Relaxed point defects in TlTa6Se8 (P-6)

Each is one defect in a periodic cell, named by the atoms that it adds and removes. Nearby atoms may have rearranged, and its site needn't be the most stable one. Unless it was free, the lattice is the bulk crystal's, which may come from another functional.

One Tl vacancy (Se32Ta24Tl3), relaxed in r2SCAN:
59
Lattice="-10.1661 0 0 5.0831 -8.8041 0 0 0 13.7872" pbc="T T T"
Se 1.964 -8.238 0.027
Ta -0.639 -7.891 0.014
Se -3.034 -6.386 0.027
Ta 2.07 -5.411 0.014
Ta -1.432 -4.305 0.014
Se 1.069 -2.983 0.027
Se -5.083 -2.934 0.04
Se -6.203 -5.787 1.745
Ta -3.645 -4.538 1.726
Ta -7.191 -3.378 1.726
Se -2.053 -2.477 1.745
Ta -4.413 -0.887 1.726
Se -6.994 -0.538 1.745
Se 0 -5.869 1.77
Tl 0 0.001 2.274
Se 1.929 -8.272 3.495
Ta -0.659 -7.917 3.505
Se -3.046 -6.338 3.495
Ta 2.103 -5.415 3.505
Ta -1.445 -4.274 3.505
Se 1.116 -2.996 3.495
Se -5.083 -2.934 3.473
Se 0 -5.869 5.199
Se -6.161 -5.818 5.204
Ta -3.649 -4.504 5.233
Ta -7.16 -3.391 5.233
Se -2.047 -2.425 5.204
Ta -4.441 -0.907 5.233
Se -7.042 -0.559 5.204
Tl 0 0.001 6.802
Se 1.918 -8.237 6.925
Ta -0.668 -7.896 6.907
Se -3.01 -6.346 6.925
Ta 2.089 -5.434 6.907
Ta -1.422 -4.277 6.907
Se 1.091 -3.024 6.925
Se -5.083 -2.934 6.932
Ta -3.637 -4.514 8.62
Ta -7.175 -3.397 8.62
Ta -4.439 -0.892 8.62
Se 0 -5.869 8.656
Se -6.186 -5.821 8.652
Se -2.032 -2.446 8.652
Se -7.032 -0.535 8.652
Se 1.921 -8.272 10.366
Ta -0.664 -7.918 10.399
Se -3.042 -6.332 10.366
Ta 2.106 -5.419 10.399
Ta -1.443 -4.27 10.399
Se 1.12 -3.003 10.366
Se -5.083 -2.934 10.375
Tl 0 0.001 11.354
Se 0 -5.869 12.084
Se -6.173 -5.793 12.116
Ta -3.655 -4.522 12.127
Ta -7.172 -3.377 12.127
Se -2.062 -2.449 12.116
Ta -4.423 -0.903 12.127
Se -7.014 -0.561 12.116
